Relaxed surfaces of Ti2BiAs (P63/mmc)

Miller indices refer to the conventional cell with roughly a = 3.8 Å, c = 12.8 Å. A slab's termination, or an adsorbate's site, needn't be the most stable one. Unless it was free, the lattice is the bulk crystal's, which may come from another functional.

A (10-10) slab (12 As, 12 Bi and 24 Ti atoms), relaxed in HSE06+D4 with the first 32 atoms held:
48
Lattice="7.57 0 0 0 12.8432 0 0 0 25.6264" pbc="T T F"
Bi 1.893 3.211 5.958
Bi 5.678 3.211 5.958
Ti 0 1.547 7.464
Ti 3.785 1.547 7.464
Ti 0 4.874 7.464
Ti 3.785 4.874 7.464
As 1.893 0.035 8.183
As 5.678 0.035 8.183
As 1.893 6.387 8.183
As 5.678 6.387 8.183
Ti 0 7.56 9.415
Ti 3.785 7.56 9.415
Ti 0 11.705 9.415
Ti 3.785 11.705 9.415
Bi 0 3.211 9.643
Bi 3.785 3.211 9.643
Bi 1.893 9.632 10.2
Bi 5.678 9.632 10.2
Ti 1.893 1.274 10.548
Ti 5.678 1.274 10.548
Ti 1.893 5.148 10.548
Ti 5.678 5.148 10.548
As 0 0 11.563
As 3.785 0 11.563
As 0 6.422 11.563
As 3.785 6.422 11.563
Ti 1.893 7.695 12.579
Ti 5.678 7.695 12.579
Ti 1.893 11.569 12.579
Ti 5.678 11.569 12.579
Bi 1.893 3.211 12.927
Bi 5.678 3.211 12.927
Bi 0 9.632 13.399
Bi 3.785 9.632 13.399
Ti 0 1.136 13.684
Ti 3.785 1.136 13.684
Ti 0 5.285 13.684
Ti 3.785 5.285 13.684
As 1.893 6.452 14.899
As 5.678 6.452 14.899
As 1.893 12.813 14.899
As 5.678 12.813 14.899
Ti 0 7.969 15.553
Ti 3.785 7.969 15.553
Ti 0 11.296 15.553
Ti 3.785 11.296 15.553
Bi 1.893 9.632 17.019
Bi 5.678 9.632 17.019

A (10-10) slab with Cl added as an adsorbate (12 As, 12 Bi, 1 Cl and 24 Ti atoms), relaxed in HSE06+D4 with the first 32 atoms held:
49
Lattice="7.57 0 0 0 12.8432 0 0 0 25.6264" pbc="T T F"
Bi 1.893 3.211 5.958
Bi 5.678 3.211 5.958
Ti 0 1.547 7.464
Ti 3.785 1.547 7.464
Ti 0 4.874 7.464
Ti 3.785 4.874 7.464
As 1.893 0.035 8.183
As 5.678 0.035 8.183
As 1.893 6.387 8.183
As 5.678 6.387 8.183
Ti 0 7.56 9.415
Ti 3.785 7.56 9.415
Ti 0 11.705 9.415
Ti 3.785 11.705 9.415
Bi 0 3.211 9.643
Bi 3.785 3.211 9.643
Bi 1.893 9.632 10.2
Bi 5.678 9.632 10.2
Ti 1.893 1.274 10.548
Ti 5.678 1.274 10.548
Ti 1.893 5.148 10.548
Ti 5.678 5.148 10.548
As 0 0 11.563
As 3.785 0 11.563
As 0 6.422 11.563
As 3.785 6.422 11.563
Ti 1.893 7.695 12.579
Ti 5.678 7.695 12.579
Ti 1.893 11.569 12.579
Ti 5.678 11.569 12.579
Bi 1.893 3.211 12.927
Bi 5.678 3.211 12.927
Bi 3.785 9.631 13.402
Bi 0 9.597 13.525
Ti 0 1.147 13.679
Ti 3.785 1.161 13.674
Ti 0 5.293 13.695
Ti 3.785 5.274 13.676
As 1.906 6.481 14.879
As 5.664 6.481 14.879
As 1.878 12.829 14.889
As 5.692 12.829 14.889
Ti 3.785 11.344 15.516
Ti 3.785 8.001 15.574
Ti 0 11.282 15.616
Ti 0 7.818 15.937
Bi 1.971 9.694 17.057
Bi 5.599 9.694 17.057
Cl 0 6.706 17.867

A (10-10) slab with Cl added as an adsorbate (12 As, 12 Bi, 1 Cl and 24 Ti atoms), relaxed in HSE06+D4 with the first 32 atoms held:
49
Lattice="7.57 0 0 0 12.8432 0 0 0 25.6264" pbc="T T F"
Bi 1.893 3.211 5.958
Bi 5.678 3.211 5.958
Ti 0 1.547 7.464
Ti 3.785 1.547 7.464
Ti 0 4.874 7.464
Ti 3.785 4.874 7.464
As 1.893 0.035 8.183
As 5.678 0.035 8.183
As 1.893 6.387 8.183
As 5.678 6.387 8.183
Ti 0 7.56 9.415
Ti 3.785 7.56 9.415
Ti 0 11.705 9.415
Ti 3.785 11.705 9.415
Bi 0 3.211 9.643
Bi 3.785 3.211 9.643
Bi 1.893 9.632 10.2
Bi 5.678 9.632 10.2
Ti 1.893 1.274 10.548
Ti 5.678 1.274 10.548
Ti 1.893 5.148 10.548
Ti 5.678 5.148 10.548
As 0 0 11.563
As 3.785 0 11.563
As 0 6.422 11.563
As 3.785 6.422 11.563
Ti 1.893 7.695 12.579
Ti 5.678 7.695 12.579
Ti 1.893 11.569 12.579
Ti 5.678 11.569 12.579
Bi 1.893 3.211 12.927
Bi 5.678 3.211 12.927
Bi 0 9.632 13.398
Bi 3.785 9.632 13.393
Ti 3.785 1.149 13.69
Ti 3.785 5.273 13.69
Ti 0 1.266 13.793
Ti 0 5.155 13.793
As 1.901 6.455 14.892
As 5.669 6.455 14.892
As 1.901 12.81 14.892
As 5.669 12.81 14.892
Cl 0 3.211 15.59
Ti 0 7.965 15.551
Ti 3.785 7.985 15.562
Ti 0 11.299 15.551
Ti 3.785 11.28 15.562
Bi 1.885 9.632 17.016
Bi 5.685 9.632 17.016
